Relaxed structures from a DFT study of Ag on Si's site in Si (Fd-3m)

They can include metastable forms and reference structures, such as a clean host or a free molecule. Learned potentials proposed many of the starting structures, and made any amorphous part.

A periodic cell (AgSi255, charge +1), relaxed in HSE06:
256
Lattice="-10.8781 10.8781 10.8781 10.8781 -10.8781 10.8781 10.8781 10.8781 -10.8781" pbc="T T T"
Si 9.533 6.82 -6.798
Si 6.819 9.534 -6.798
Si 10.878 5.448 -5.439
Si 5.472 5.473 -5.439
Si 8.237 8.237 -5.431
Si 5.448 10.878 -5.439
Ag 10.874 10.876 -5.439
Si 4.102 4.103 -4.084
Si 9.522 4.087 -4.076
Si 14.944 4.093 -4.082
Si 6.843 6.844 -4.07
Si 12.222 6.82 -4.08
Si 4.086 9.523 -4.076
Si 6.819 12.223 -4.08
Si 4.092 14.945 -4.082
Si 9.524 9.524 -3.872
Si 10.877 2.724 -2.715
Si 8.171 5.45 -2.713
Si 13.591 5.455 -2.72
Si 5.45 8.171 -2.713
Si 2.724 10.878 -2.715
Si 5.454 13.592 -2.72
Si 10.903 8.129 -2.634
Si 8.128 10.904 -2.635
Si 9.518 1.361 -1.357
Si 6.802 4.085 -1.36
Si 12.236 4.087 -1.358
Si 4.085 6.803 -1.36
Si 1.361 9.519 -1.357
Si 4.086 12.237 -1.358
Si 9.512 6.776 -1.307
Si 6.776 9.513 -1.307
Si 10.878 0 0
Si 2.735 2.736 -0.043
Si 8.157 2.721 0.003
Si 13.599 2.721 -0.002
Si 5.441 5.441 0.001
Si 10.885 5.421 0.032
Si 2.721 8.157 0.003
Si 8.156 8.157 0.03
Si 0 10.878 0
Si 5.421 10.885 0.032
Si 2.721 13.599 -0.002
Si 1.372 1.373 1.29
Si 17.654 1.366 1.308
Si 1.365 17.655 1.308
Si 9.517 -1.36 1.358
Si 14.964 -1.358 1.358
Si 6.791 1.359 1.358
Si 12.239 1.36 1.358
Si 4.076 4.076 1.353
Si 9.514 4.066 1.377
Si 14.963 4.076 1.361
Si 1.358 6.792 1.358
Si 6.792 6.792 1.376
Si 12.242 6.786 1.387
Si 4.065 9.514 1.377
Si 9.515 9.516 1.388
Si 1.359 12.239 1.358
Si 6.785 12.242 1.387
Si -1.359 14.965 1.358
Si 4.075 14.964 1.361
Si 2.749 0.026 2.635
Si 19.007 -0.025 2.636
Si 0.025 2.75 2.635
Si -0.025 19.008 2.636
Si 5.428 -2.707 2.714
Si 10.876 -2.709 2.727
Si 16.333 -2.713 2.721
Si 8.154 0 2.716
Si 13.602 0.001 2.716
Si 5.423 2.714 2.721
Si 10.88 2.709 2.728
Si 16.328 2.707 2.714
Si -2.707 5.428 2.714
Si 2.713 5.424 2.721
Si 8.151 5.43 2.73
Si 13.607 5.424 2.733
Si -0.001 8.154 2.716
Si 5.429 8.152 2.73
Si 10.879 8.151 2.737
Si -2.709 10.876 2.727
Si 2.709 10.88 2.727
Si 8.15 10.879 2.737
Si 0 13.602 2.716
Si 5.424 13.607 2.733
Si -2.714 16.333 2.721
Si 2.706 16.328 2.714
Si 1.354 -1.351 3.875
Si -1.353 1.355 3.874
Si 9.515 -4.067 4.086
Si 14.97 -4.066 4.083
Si 4.034 -4.034 4.07
Si 6.791 -1.355 4.077
Si 12.242 -1.352 4.08
Si 4.058 1.345 4.08
Si 9.514 1.353 4.08
Si 14.964 1.356 4.077
Si -4.035 4.034 4.07
Si 1.344 4.059 4.08
Si 6.785 4.066 4.083
Si 12.241 4.068 4.086
Si -1.356 6.792 4.077
Si 4.066 6.786 4.083
Si 9.513 6.789 4.087
Si -4.068 9.515 4.086
Si 1.352 9.515 4.08
Si 6.788 9.513 4.087
Si -1.353 12.242 4.08
Si 4.067 12.241 4.086
Si -4.067 14.971 4.083
Si 1.355 14.965 4.077
Si 5.405 -5.405 5.439
Si 10.878 -5.428 5.439
Si 8.151 -2.71 5.441
Si 13.604 -2.71 5.438
Si 2.64 -2.64 5.431
Si 5.43 0 5.439
Si 10.878 0 5.439
Si -2.641 2.641 5.431
Si 2.64 2.64 5.447
Si 8.151 2.71 5.438
Si 13.604 2.71 5.441
Si -5.406 5.406 5.439
Si 0 5.43 5.439
Si 5.405 5.405 5.439
Si 10.878 5.428 5.439
Si 8.143 8.143 5.439
Si -2.71 8.152 5.441
Si 2.71 8.152 5.438
Si -5.429 10.878 5.439
Si 0 10.878 5.439
Si 5.428 10.878 5.439
Si -2.71 13.605 5.438
Si 2.71 13.605 5.441
Si 9.513 -6.788 6.791
Si 6.785 -4.066 6.796
Si 12.241 -4.067 6.793
Si 9.514 -1.352 6.798
Si 4.058 -1.344 6.798
Si 6.791 1.356 6.802
Si 12.241 1.353 6.798
Si 4.033 4.034 6.808
Si -1.345 4.059 6.798
Si 9.515 4.068 6.793
Si -4.067 6.786 6.796
Si 1.355 6.792 6.802
Si 6.775 6.775 6.795
Si 12.243 6.789 6.791
Si -6.789 9.513 6.791
Si -1.353 9.515 6.798
Si 4.067 9.515 6.793
Si 9.511 9.511 6.791
Si -4.068 12.241 6.793
Si 1.352 12.242 6.798
Si 6.788 12.243 6.791
Si 1.352 1.352 7.002
Si 8.151 -5.429 8.148
Si 13.607 -5.424 8.145
Si 8.149 5.424 8.145
Si 13.604 5.43 8.148
Si 5.424 8.149 8.145
Si -5.43 8.152 8.148
Si 10.877 8.151 8.141
Si 8.15 10.877 8.141
Si -5.425 13.607 8.145
Si 5.429 13.605 8.148
Si 5.423 -2.713 8.158
Si 10.88 -2.709 8.151
Si 2.749 -0.025 8.243
Si 8.154 0.001 8.163
Si -0.025 2.749 8.243
Si 5.428 2.707 8.165
Si 10.876 2.709 8.151
Si -2.714 5.424 8.158
Si 2.706 5.428 8.165
Si 0 8.154 8.163
Si -2.709 10.88 8.151
Si 2.709 10.876 8.151
Si 6.792 -6.792 9.502
Si 12.242 -6.786 9.492
Si 4.076 -4.076 9.526
Si 9.514 -4.065 9.501
Si 6.791 -1.358 9.52
Si 9.517 1.36 9.521
Si -4.077 4.076 9.525
Si 6.793 4.076 9.518
Si 12.242 4.066 9.501
Si -6.793 6.792 9.502
Si -1.359 6.792 9.52
Si 4.075 6.793 9.518
Si 9.514 6.786 9.492
Si -4.066 9.514 9.501
Si 1.359 9.517 9.521
Si 6.785 9.514 9.492
Si -6.786 12.242 9.492
Si 4.065 12.242 9.501
Si 1.373 -1.372 9.588
Si -1.373 1.373 9.588
Si 4.101 1.366 9.571
Si 1.365 4.102 9.571
Si 8.156 -8.157 10.849
Si 10.884 -5.421 10.846
Si 10.871 5.422 10.847
Si 8.142 8.143 10.835
Si -8.157 8.157 10.849
Si -5.422 10.885 10.846
Si 5.421 10.872 10.847
Si 5.441 -5.441 10.878
Si 2.735 -2.735 10.922
Si 8.157 -2.721 10.876
Si 0 0 10.918
Si 5.456 -0.007 10.91
Si -2.736 2.736 10.922
Si 2.721 2.722 10.908
Si 8.157 2.721 10.881
Si -5.442 5.441 10.878
Si 5.436 5.437 10.879
Si -0.007 5.457 10.91
Si -2.721 8.157 10.876
Si 2.721 8.157 10.881
Si 9.512 -6.776 12.186
Si 6.802 -4.085 12.239
Si 9.518 -1.361 12.236
Si -4.086 6.803 12.239
Si 6.802 6.802 12.231
Si -6.776 9.513 12.186
Si 9.505 9.506 12.169
Si 4.092 -1.364 12.265
Si 1.362 1.363 12.267
Si 6.812 1.364 12.255
Si -1.364 4.092 12.265
Si 4.086 4.086 12.254
Si 1.364 6.813 12.255
Si 5.454 -2.729 13.611
Si 2.727 -0.001 13.615
Si -0.001 2.728 13.615
Si 5.448 2.727 13.608
Si 2.726 5.449 13.608
Si -2.729 5.454 13.611
Si 4.102 -4.103 14.962
Si 1.367 -1.367 14.966
Si -1.368 1.367 14.966
Si 4.089 1.365 14.965
Si -4.103 4.103 14.962
Si 1.365 4.09 14.965
Si 2.734 -2.735 16.318
Si 0 0 16.317
Si -2.735 2.735 16.318
Si 2.734 2.735 16.317
Si 1.367 1.367 17.669
Si 2.727 0.001 19.019
Si 0 2.728 19.019
Si 1.362 -1.363 20.368
Si -1.363 1.363 20.368
Si 0 0 21.717

A periodic cell (AgSi255, charge +1, net moment 2 μB), relaxed in HSE06:
256
Lattice="-10.8781 10.8781 10.8781 10.8781 -10.8781 10.8781 10.8781 10.8781 -10.8781" pbc="T T T"
Si 10.834 8.166 -8.151
Si 8.121 8.122 -5.448
Si 6.772 6.772 -4.072
Si 12.23 6.779 -4.067
Si 6.801 12.229 -4.088
Si 4.081 14.956 -4.078
Si 9.451 9.382 -4.012
Si 10.878 2.716 -2.718
Si 8.156 5.433 -2.717
Si 13.602 5.43 -2.712
Si 10.887 8.122 -2.682
Si 5.434 8.157 -2.721
Si 2.718 10.88 -2.718
Si 8.163 10.879 -2.724
Si 5.443 13.595 -2.721
Si 2.719 16.319 -2.717
Si 9.518 1.357 -1.359
Si 6.796 4.075 -1.357
Si 12.236 4.074 -1.356
Si 4.076 6.798 -1.358
Si 1.359 9.52 -1.36
Si 6.797 9.51 -1.358
Si 4.081 12.239 -1.361
Si 1.362 14.962 -1.355
Si 9.511 6.772 -1.333
Si 5.433 0.008 0.005
Si 10.878 -0.001 0
Si 2.724 2.727 -0.009
Si 8.16 2.718 0
Si 13.597 2.716 0.002
Si 5.44 5.441 -0.001
Si 10.882 5.423 0.017
Si 2.719 8.161 -0.001
Si 8.159 8.157 0.005
Si 0.001 10.878 0
Si 5.439 10.881 0
Si 2.719 13.6 0.002
Si 1.352 1.372 1.34
Si 17.65 1.367 1.333
Si 4.072 -1.361 1.367
Si 9.519 -1.361 1.359
Si 14.953 -1.36 1.359
Si 6.802 1.36 1.361
Si 12.236 1.358 1.361
Si 4.08 4.081 1.359
Si 9.517 4.069 1.37
Si 14.954 4.081 1.359
Si 1.359 6.802 1.359
Si 6.797 6.798 1.363
Si 12.238 6.797 1.364
Si -1.358 9.519 1.361
Si 4.08 9.517 1.359
Si 9.517 9.518 1.364
Si 1.361 12.237 1.359
Si 6.799 12.239 1.358
Si -1.36 14.953 1.361
Si 4.077 14.961 1.361
Si 1.36 17.683 1.366
Si 5.434 -2.712 2.728
Si 10.877 -2.72 2.719
Si 2.711 0.044 2.727
Si 8.161 0 2.719
Si 13.596 -0.001 2.719
Si 18.999 -0.009 2.683
Si 5.448 2.727 2.715
Si 10.88 2.714 2.725
Si 16.312 2.718 2.719
Si 0.009 2.757 2.684
Si -2.719 5.443 2.719
Si 2.722 5.444 2.717
Si 8.162 5.44 2.72
Si 13.597 5.438 2.722
Si 0 8.16 2.72
Si 5.439 8.161 2.72
Si 10.878 8.158 2.721
Si -2.715 10.876 2.725
Si 2.72 10.879 2.719
Si 8.157 10.88 2.72
Si 0 13.594 2.719
Si 5.437 13.6 2.72
Si 2.711 16.321 2.728
Si -1.427 1.427 3.943
Si 1.412 -1.413 4.027
Si 4.072 -4.073 4.078
Si 9.519 -4.08 4.078
Si 14.953 -4.081 4.079
Si 6.804 -1.358 4.081
Si 12.237 -1.36 4.08
Si 17.667 -1.36 4.079
Si 4.099 1.372 4.087
Si 9.519 1.358 4.082
Si 14.953 1.361 4.079
Si 1.36 4.089 4.079
Si 6.804 4.083 4.081
Si 12.237 4.079 4.081
Si -1.361 6.803 4.079
Si 4.08 6.802 4.079
Si 9.52 6.799 4.081
Si -4.079 9.518 4.081
Si 1.359 9.518 4.08
Si 6.799 9.52 4.079
Si -1.358 12.237 4.082
Si 4.08 12.237 4.078
Si 1.357 14.951 4.081
Si -1.373 17.657 4.087
Si 5.433 -5.434 5.447
Si 10.878 -5.439 5.438
Si 8.161 -2.72 5.439
Si 13.596 -2.72 5.438
Si 5.449 0.002 5.442
Si 10.879 0.001 5.441
Si 16.309 -0.002 5.437
Si -2.715 2.715 5.44
Si 8.162 2.721 5.439
Si 13.596 2.721 5.441
Si 2.755 2.756 5.43
Si -5.439 5.439 5.443
Si 0.001 5.446 5.437
Si 10.879 5.439 5.439
Si 5.455 5.455 5.435
Si -2.722 8.159 5.441
Si 2.719 8.16 5.438
Si 8.163 8.164 5.437
Si -5.44 10.877 5.439
Si -0.002 10.877 5.441
Si 5.438 10.878 5.438
Si -2.721 13.594 5.439
Si 2.72 13.594 5.439
Si -0.003 16.307 5.442
Si 2.711 -2.712 5.483
Ag -0.055 0.055 5.494
Si 9.518 -6.798 6.797
Si 6.802 -4.079 6.799
Si 12.236 -4.079 6.797
Si 4.099 -1.353 6.811
Si 9.519 -1.357 6.797
Si 14.953 -1.36 6.8
Si 6.805 1.363 6.803
Si 12.238 1.363 6.802
Si -1.352 4.077 6.79
Si 4.106 4.106 6.806
Si 9.52 4.08 6.799
Si -4.079 6.797 6.8
Si 1.359 6.803 6.8
Si 6.808 6.809 6.8
Si 12.239 6.798 6.798
Si -6.799 9.517 6.798
Si -1.363 9.517 6.802
Si 4.078 9.519 6.797
Si 9.52 9.521 6.798
Si -4.081 12.235 6.799
Si 1.357 12.237 6.797
Si 6.797 12.238 6.797
Si -1.364 14.95 6.803
Si 4.078 14.953 6.799
Si 1.496 1.427 6.866
Si 10.878 -8.157 8.155
Si 8.16 -5.44 8.157
Si 13.597 -5.438 8.155
Si 5.448 -2.725 8.166
Si 10.88 -2.714 8.154
Si 2.755 -0.009 8.196
Si 8.162 0 8.16
Si -0.002 2.715 8.154
Si 5.444 2.721 8.161
Si 10.877 2.723 8.163
Si -2.718 5.435 8.157
Si 2.72 5.443 8.158
Si 8.159 5.439 8.157
Si -5.441 8.158 8.161
Si -0.003 8.159 8.16
Si 5.437 8.159 8.155
Si 10.878 8.158 8.156
Si -2.724 10.879 8.163
Si 2.714 10.876 8.154
Si 8.157 10.878 8.155
Si -5.439 13.596 8.157
Si 5.439 13.595 8.157
Si 6.796 -6.797 9.514
Si 12.236 -6.795 9.513
Si 4.08 -4.08 9.521
Si 9.517 -4.07 9.509
Si 1.36 -1.36 9.528
Si 6.804 -1.358 9.523
Si -1.352 1.351 9.516
Si 4.106 1.367 9.546
Si 9.52 1.36 9.52
Si -4.078 4.077 9.517
Si 1.368 4.081 9.52
Si 6.803 4.081 9.521
Si -6.801 6.8 9.522
Si -1.362 6.797 9.517
Si 4.08 6.801 9.52
Si 9.518 6.799 9.515
Si -4.085 9.516 9.524
Si 1.358 9.518 9.518
Si 6.794 9.52 9.513
Si -6.8 12.238 9.515
Si 4.069 12.239 9.509
Si 8.156 -8.157 10.873
Si 5.44 -5.44 10.88
Si 10.882 -5.423 10.862
Si 2.722 -2.722 10.883
Si 8.162 -2.719 10.88
Si 0.001 -0.002 10.886
Si 5.455 -0.004 10.895
Si -2.718 2.717 10.874
Si 2.72 2.718 10.883
Si 8.159 2.717 10.878
Si -5.441 5.44 10.88
Si -0.004 5.439 10.878
Si 5.437 5.438 10.877
Si 10.87 5.444 10.883
Si -8.167 8.167 10.882
Si -2.722 8.158 10.88
Si 2.717 8.158 10.877
Si 8.151 8.153 10.869
Si 5.422 10.874 10.862
Si 9.511 -6.772 12.211
Si 6.797 -4.077 12.237
Si 4.08 -1.36 12.242
Si 1.359 1.361 12.242
Si 6.808 1.361 12.248
Si -1.362 4.078 12.236
Si 4.08 4.081 12.241
Si -4.084 6.8 12.24
Si 1.36 6.798 12.237
Si 6.796 6.798 12.237
Si 9.505 9.525 12.218
Si 5.439 -2.72 13.6
Si 2.719 -0.001 13.6
Si -0.003 2.721 13.599
Si 5.437 2.716 13.598
Si -2.722 5.441 13.598
Si 2.717 5.438 13.598
Si 8.151 5.43 13.593
Si 5.434 8.156 13.595
Si 6.797 -6.798 14.949
Si 4.08 -4.08 14.957
Si 1.359 -1.36 14.958
Si -1.363 1.363 14.957
Si 4.078 1.358 14.959
Si -4.085 4.084 14.955
Si 1.358 4.079 14.958
Si 6.794 4.074 14.959
Si 2.72 -2.72 16.318
Si -0.002 0.001 16.316
Si -2.724 2.723 16.318
Si 2.714 2.714 16.315
Si 5.422 5.423 16.313
Si 1.357 1.358 17.676
Si 4.069 4.069 17.678
Si 2.72 0 19.034
Si 1.357 -1.358 20.391
Si -1.364 1.363 20.39
Si -0.003 0.002 21.746

A periodic cell (AgSi255, net moment 1 μB), relaxed in r2SCAN:
256
Lattice="-10.8885 10.8885 10.8885 10.8885 -10.8885 10.8885 10.8885 10.8885 -10.8885" pbc="T T T"
Si 10.876 8.176 -8.166
Si 9.526 6.804 -6.805
Si 6.804 9.528 -6.806
Si 5.443 5.444 -5.444
Si 10.869 5.444 -5.425
Si 16.332 5.442 -5.442
Si 8.165 8.167 -5.444
Si 5.444 10.889 -5.445
Si 4.082 4.083 -4.083
Si 9.513 4.081 -4.069
Si 14.971 4.083 -4.081
Si 6.804 6.805 -4.082
Si 12.249 6.804 -4.082
Si 9.527 9.527 -4.083
Si 6.805 12.251 -4.083
Si 5.443 2.722 -2.721
Si 10.886 2.722 -2.72
Si 16.333 2.722 -2.721
Si 2.722 5.444 -2.722
Si 8.157 5.445 -2.714
Si 13.61 5.444 -2.72
Si 5.444 8.167 -2.722
Si 10.887 8.167 -2.721
Si 8.165 10.89 -2.721
Si 5.444 13.613 -2.723
Si 2.724 16.332 -2.723
Si 4.083 1.36 -1.361
Si 9.526 1.361 -1.36
Si 14.971 1.361 -1.361
Si 1.364 4.084 -1.358
Si 6.799 4.082 -1.356
Si 12.248 4.083 -1.36
Si 4.083 6.806 -1.361
Si 9.526 6.805 -1.36
Si 1.361 9.529 -1.361
Si 6.803 9.53 -1.36
Si 4.082 12.245 -1.369
Si 2.664 13.562 -0.052
Si 0 -0.002 0
Si 5.444 -0.001 -0.001
Si 10.894 0.005 0
Si 16.332 0 0
Si 2.723 2.721 0.001
Si 8.165 2.722 0.001
Si 13.612 2.724 -0.001
Si 0 5.444 0
Si 5.442 5.445 0.002
Si 10.887 5.444 0.001
Si 2.722 8.167 0
Si 8.166 8.167 0
Si 5.442 10.891 0.002
Si 4.083 -1.362 1.361
Si 9.536 -1.353 1.362
Si 14.971 -1.361 1.361
Si 20.407 -1.354 1.359
Si 1.361 1.36 1.361
Si 6.805 1.36 1.361
Si 12.253 1.365 1.362
Si 17.69 1.364 1.36
Si -1.361 4.083 1.361
Si 4.083 4.083 1.361
Si 9.526 4.083 1.361
Si 14.971 4.084 1.361
Si 1.361 6.806 1.361
Si 6.805 6.806 1.361
Si 12.251 6.803 1.36
Si 4.083 9.528 1.361
Si 9.534 9.521 1.36
Si 1.35 12.242 1.361
Si 6.814 12.244 1.361
Ag 4.088 14.985 1.357
Si 1.35 17.701 1.36
Si 10.889 -2.722 2.722
Si 16.332 -2.722 2.722
Si 2.722 -0.001 2.722
Si 8.166 -0.002 2.721
Si 13.611 0 2.722
Si 19.049 0.005 2.722
Si 0 2.722 2.721
Si 5.442 2.721 2.72
Si 10.887 2.722 2.722
Si 16.331 2.723 2.723
Si -2.722 5.444 2.721
Si 2.724 5.445 2.719
Si 8.165 5.444 2.721
Si 13.611 5.443 2.723
Si 0 8.167 2.722
Si 5.444 8.167 2.722
Si 10.892 8.163 2.723
Si -2.724 10.888 2.722
Si 2.723 10.89 2.721
Si 8.176 10.88 2.723
Si -0.005 13.611 2.721
Si -2.725 16.333 2.723
Si 5.497 13.562 2.78
Si 2.643 16.388 2.801
Si 4.084 -4.076 4.093
Si 9.527 -4.084 4.082
Si 1.361 -1.362 4.082
Si 6.803 -1.365 4.081
Si 12.25 -1.361 4.082
Si -1.361 1.361 4.082
Si 4.083 1.36 4.083
Si 9.526 1.361 4.082
Si 14.971 1.361 4.083
Si -4.083 4.083 4.083
Si 1.366 4.082 4.077
Si 6.801 4.084 4.079
Si 12.248 4.083 4.083
Si -1.36 6.805 4.082
Si 4.083 6.806 4.083
Si 9.527 6.805 4.082
Si 1.361 9.529 4.082
Si 6.804 9.529 4.083
Si -1.363 12.249 4.084
Si 4.082 12.242 4.093
Si -4.084 14.972 4.084
Si 1.338 14.967 4.106
Si 10.889 -5.444 5.445
Si 8.165 -2.724 5.443
Si 13.61 -2.726 5.44
Si 0 0 5.444
Si 5.444 -0.001 5.443
Si 10.887 -0.001 5.443
Si -2.721 2.722 5.443
Si 2.723 2.722 5.443
Si 8.16 2.721 5.438
Si 13.61 2.722 5.443
Si -5.444 5.444 5.443
Si 0.009 5.445 5.435
Si 5.443 5.444 5.443
Si 10.887 5.445 5.443
Si -2.722 8.167 5.442
Si 2.722 8.167 5.444
Si 8.166 8.166 5.444
Si 0 10.889 5.444
Si -2.725 13.61 5.446
Si 2.722 13.611 5.448
Si 2.721 -2.712 5.455
Si 5.444 10.878 5.456
Si 9.537 -6.804 6.815
Si 6.805 -4.084 6.806
Si 12.25 -4.083 6.805
Si 4.084 -1.354 6.813
Si 9.527 -1.361 6.805
Si 14.973 -1.367 6.798
Si 1.362 1.361 6.805
Si 6.804 1.361 6.804
Si 12.249 1.361 6.804
Si -1.348 4.082 6.792
Si 4.083 4.083 6.804
Si 9.517 4.085 6.795
Si 14.972 4.083 6.803
Si -4.082 6.805 6.803
Si 1.362 6.805 6.804
Si 6.804 6.805 6.805
Si 12.25 6.804 6.805
Si -1.361 9.527 6.805
Si 4.081 9.52 6.813
Si 9.527 9.527 6.805
Si -4.085 12.249 6.806
Si 1.36 12.249 6.807
Si 6.806 12.25 6.806
Si -2.704 5.445 8.147
Si 10.894 -8.167 8.172
Si 8.167 -5.444 8.167
Si 5.444 -2.722 8.167
Si 10.888 -2.722 8.166
Si 2.721 0.005 8.171
Si 8.165 0 8.166
Si 13.61 -0.008 8.156
Si 0.001 2.722 8.164
Si 5.443 2.722 8.165
Si 10.875 2.722 8.153
Si 2.722 5.444 8.166
Si 8.165 5.444 8.165
Si -5.444 8.177 8.153
Si 0.001 8.167 8.165
Si 5.444 8.162 8.171
Si 10.889 8.165 8.167
Si -8.166 10.887 8.166
Si -2.723 10.889 8.166
Si 2.721 10.888 8.168
Si 8.167 10.888 8.167
Si 9.528 -9.528 9.528
Si 6.806 -6.806 9.528
Si 4.083 -4.083 9.528
Si 9.527 -4.083 9.528
Si 1.361 -1.361 9.528
Si 6.804 -1.361 9.528
Si -1.361 1.362 9.527
Si 4.084 1.364 9.53
Si 9.526 1.361 9.527
Si -4.063 4.086 9.506
Si 1.361 4.083 9.526
Si 6.804 4.083 9.526
Si 12.237 4.084 9.514
Si -6.8 6.812 9.516
Si -1.36 6.805 9.526
Si 4.082 6.803 9.53
Si 9.526 6.805 9.527
Si -9.526 9.524 9.529
Si -4.083 9.526 9.527
Si 1.361 9.527 9.528
Si 6.804 9.527 9.528
Si -5.379 5.492 10.823
Si 8.167 -8.166 10.889
Si 5.443 -5.445 10.888
Si 2.722 -2.722 10.889
Si 8.161 -2.727 10.888
Si 0 0 10.888
Si 5.443 0 10.889
Si 10.877 -0.01 10.888
Si -2.721 2.725 10.888
Si 2.721 2.723 10.889
Si 8.164 2.722 10.888
Si 0.001 5.444 10.887
Si 5.444 5.443 10.889
Si 10.886 5.442 10.889
Si -8.162 8.162 10.89
Si -2.709 8.178 10.887
Si 2.722 8.166 10.889
Si 8.165 8.167 10.888
Si 4.083 -1.361 12.249
Si 1.361 1.361 12.249
Si 6.804 1.361 12.249
Si -1.359 4.083 12.249
Si 4.083 4.084 12.249
Si 9.524 4.083 12.25
Si -4.072 6.813 12.243
Si 1.361 6.805 12.249
Si 6.804 6.806 12.249
Si 6.802 -4.086 12.25
Si 9.519 -1.368 12.251
Si 5.443 -2.723 13.61
Si 2.722 0 13.61
Si 0.001 2.722 13.611
Si 5.444 2.724 13.609
Si -2.721 5.443 13.608
Si 2.721 5.443 13.61
Si -5.446 8.162 13.605
Si 4.083 -4.083 14.971
Si 1.361 -1.361 14.971
Si 6.804 -1.361 14.971
Si -1.36 1.362 14.972
Si 4.082 1.365 14.968
Si -4.07 4.085 14.984
Si 1.361 4.083 14.972
Si 4.083 6.803 14.969
Si 2.722 -2.722 16.332
Si 0.001 -0.001 16.333
Si 5.444 0.005 16.327
Si -2.709 2.722 16.346
Si 2.722 2.722 16.333
Si 4.082 -1.353 17.684
Si 1.362 1.361 17.695
